Relaxed point defects in La3Ni2Cu3 (Cmcm)

Each is one defect in a periodic cell, named by the atoms that it adds and removes. Nearby atoms may have rearranged, and its site needn't be the most stable one. Unless it was free, the lattice is the bulk crystal's, which may come from another functional.

One interstitial Cl atom (ClCu30La30Ni20), relaxed in r2SCAN with the lattice free:
81
Lattice="0 10.6815 0 -10.1007 -5.3408 0 0 -0.0001 15.8551" pbc="T T T"
Cu -8.073 0.908 0.86
Cu -4.028 0.899 0.859
Cu -0.015 0.883 0.897
Cu -6.029 6.224 0.897
Cu -2.016 6.24 0.859
La -10.099 -1.407 1.422
La -6.046 -1.407 1.422
La -8.073 3.908 1.416
La -4.033 3.914 1.407
La -2.012 9.255 1.407
Ni -8.073 -3.525 1.916
Ni -10.098 1.827 1.881
Ni -6.047 1.827 1.881
Ni -2.022 1.842 1.888
Ni -4.022 7.183 1.888
Cu -8.073 -2.083 3.953
Cu -4.029 -2.094 3.953
La -4.025 1.045 3.953
La 0.001 1.048 3.953
La -8.073 1.059 3.953
Cu -6.044 3.234 3.953
Cu -2.015 3.247 3.953
La -6.045 6.389 3.953
La -2.019 6.386 3.953
Cu -0.001 8.575 3.953
Ni -8.073 -3.525 5.99
Ni -10.098 1.827 6.025
Ni -6.047 1.827 6.025
Ni -2.022 1.842 6.018
Ni -4.022 7.183 6.018
La -10.099 -1.407 6.484
La -6.046 -1.407 6.484
La -8.073 3.908 6.49
La -4.033 3.914 6.499
La -2.012 9.255 6.499
Cu -8.073 0.908 7.046
Cu -4.028 0.899 7.047
Cu -0.015 0.883 7.01
Cu -6.029 6.224 7.01
Cu -2.016 6.24 7.047
Cu -8.073 -0.864 8.765
Cu -4.023 -0.879 8.763
Cu -10.083 4.449 8.766
Cu -6.062 4.449 8.766
Cu -2.021 4.462 8.763
La -8.073 -3.862 9.116
La -10.089 1.424 9.311
La -6.056 1.424 9.311
La -2.012 1.447 9.298
La -4.033 6.787 9.298
Ni -8.073 3.388 9.732
Ni -10.097 -1.796 9.775
Ni -6.048 -1.796 9.775
Ni -4.026 3.504 9.787
Ni -2.019 8.845 9.787
La -8.073 -1.108 11.881
La -4.03 -0.981 11.881
Cu -8.073 2.088 11.881
Cu -3.941 2.12 11.881
Cu -0.256 2.175 11.881
La -5.982 4.216 11.881
La -2.014 4.36 11.881
Cl -8.073 6.237 11.881
Cu -5.788 7.516 11.881
Cu -2.103 7.461 11.881
La -0.062 9.557 11.881
Ni -10.097 -1.796 13.987
Ni -6.048 -1.796 13.987
Ni -8.073 3.388 14.029
Ni -4.026 3.504 13.974
Ni -2.019 8.845 13.974
La -10.089 1.423 14.45
La -6.056 1.423 14.45
La -2.012 1.447 14.463
La -4.033 6.787 14.463
La -8.073 -3.862 14.645
Cu -8.073 -0.865 14.996
Cu -4.023 -0.879 14.998
Cu -10.083 4.449 14.995
Cu -6.062 4.449 14.995
Cu -2.021 4.462 14.998
